Relaxed surfaces of Fe5S5B12N12 (C2/m)

Miller indices refer to the conventional cell with roughly a = 26.1 Å, b = 5.0 Å, c = 13.1 Å, beta = 90.0°. A slab's termination, or an adsorbate's site, needn't be the most stable one. Unless it was free, the lattice is the bulk crystal's, which may come from another functional.

A (001) slab (48 B, 20 Fe, 48 N and 20 S atoms), relaxed in r2SCAN:
136
Lattice="5.0319 0 0 0 26.1154 0 0 0 23.9215" pbc="T T F"
B 0 0.36 7.087
B 2.516 0.36 7.093
N 0 1.811 7.093
N 2.516 1.811 7.104
B 1.258 2.536 7.105
B 3.774 2.536 7.105
N 1.258 3.987 7.112
N 3.774 3.987 7.112
B 0 4.712 7.114
B 2.516 4.713 7.11
N 0 6.164 7.111
N 2.516 6.164 7.099
B 1.258 6.889 7.102
B 3.774 6.889 7.102
N 1.258 8.34 7.091
N 3.774 8.34 7.091
B 0 9.065 7.092
B 2.516 9.066 7.083
N 0 10.516 7.089
N 2.516 10.516 7.066
B 1.258 11.241 7.08
B 3.774 11.241 7.08
N 1.258 12.692 7.084
N 3.774 12.692 7.084
B 0 13.417 7.093
B 2.516 13.418 7.087
N 0 14.869 7.104
N 2.516 14.869 7.093
B 1.258 15.594 7.105
B 3.774 15.594 7.105
N 1.258 17.045 7.112
N 3.774 17.045 7.112
B 0 17.77 7.11
B 2.516 17.77 7.114
N 0 19.222 7.099
N 2.516 19.221 7.111
B 1.258 19.947 7.102
B 3.774 19.947 7.102
N 1.258 21.398 7.091
N 3.774 21.398 7.091
B 0 22.123 7.083
B 2.516 22.123 7.092
N 0 23.574 7.066
N 2.516 23.574 7.089
B 1.258 24.299 7.08
B 3.774 24.299 7.08
N 1.258 25.75 7.084
N 3.774 25.75 7.084
S 2.516 0.057 10.604
S 0 2.669 10.614
S 2.516 5.272 10.616
S 0 7.883 10.609
S 2.516 10.495 10.604
S 0 13.115 10.604
S 2.516 15.726 10.614
S 0 18.329 10.616
S 2.516 20.941 10.609
S 0 23.553 10.604
Fe 1.258 1.358 11.961
Fe 3.774 1.358 11.961
Fe 1.258 3.969 11.971
Fe 3.774 3.969 11.971
Fe 1.258 6.581 11.964
Fe 3.774 6.581 11.964
Fe 1.258 9.192 11.958
Fe 3.774 9.192 11.958
Fe 1.258 11.804 11.951
Fe 3.774 11.804 11.951
Fe 1.258 14.415 11.961
Fe 3.774 14.415 11.961
Fe 1.258 17.027 11.971
Fe 3.774 17.027 11.971
Fe 1.258 19.639 11.964
Fe 3.774 19.639 11.964
Fe 1.258 22.25 11.958
Fe 3.774 22.25 11.958
Fe 1.258 24.862 11.951
Fe 3.774 24.862 11.951
S 0 0.047 13.307
S 2.516 2.658 13.317
S 0 5.278 13.318
S 2.516 7.89 13.313
S 0 10.501 13.305
S 2.516 13.104 13.307
S 0 15.716 13.317
S 2.516 18.336 13.318
S 0 20.948 13.313
S 2.516 23.559 13.305
B 1.258 0.179 16.817
B 3.774 0.179 16.817
N 0 0.904 16.829
N 2.516 0.904 16.818
B 0 2.355 16.834
B 2.516 2.356 16.828
N 1.258 3.081 16.837
N 3.774 3.081 16.837
B 1.258 4.532 16.841
B 3.774 4.532 16.841
N 2.516 5.257 16.833
B 0 6.708 16.839
B 2.516 6.708 16.83
N 1.258 7.433 16.83
N 3.774 7.433 16.83
B 1.258 8.884 16.819
B 3.774 8.884 16.819
N 0 9.609 16.822
N 2.516 9.609 16.811
B 0 11.06 16.811
B 2.516 11.061 16.808
N 1.258 11.786 16.81
N 3.774 11.786 16.81
B 1.258 13.237 16.817
B 3.774 13.237 16.817
N 0 13.962 16.818
N 2.516 13.962 16.829
B 0 15.413 16.828
B 2.516 15.413 16.834
N 1.258 16.138 16.837
N 3.774 16.138 16.837
B 1.258 17.589 16.841
B 3.774 17.589 16.841
N 0 18.315 16.833
B 0 19.766 16.83
B 2.516 19.765 16.839
N 1.258 20.491 16.83
N 3.774 20.491 16.83
B 1.258 21.942 16.819
B 3.774 21.942 16.819
N 0 22.667 16.811
N 2.516 22.667 16.822
B 0 24.118 16.808
B 2.516 24.118 16.811
N 1.258 24.843 16.81
N 3.774 24.843 16.81
N 0 5.257 16.855
N 2.516 18.314 16.855
